Relaxed structures from a DFT study of the gas-phase insertion ScBr3 + SiH2 → Sc(SiH2Br)Br2

They can include metastable forms and fragments. Learned potentials proposed many of the starting structures.

A free molecule (3 Br, 2 H, 1 Sc and 1 Si atoms, singlet), relaxed in ωB97X-D3(BJ):
7
pbc="F F F"
Sc -0.625 -1.16 0.068
Br 0.646 -3.104 -0.621
Br -3.045 -1.054 0.048
Si 0.547 1.133 -0.428
H 2.002 1.357 -0.645
H -0.054 2.485 -0.269
Br 0.53 0.343 1.847
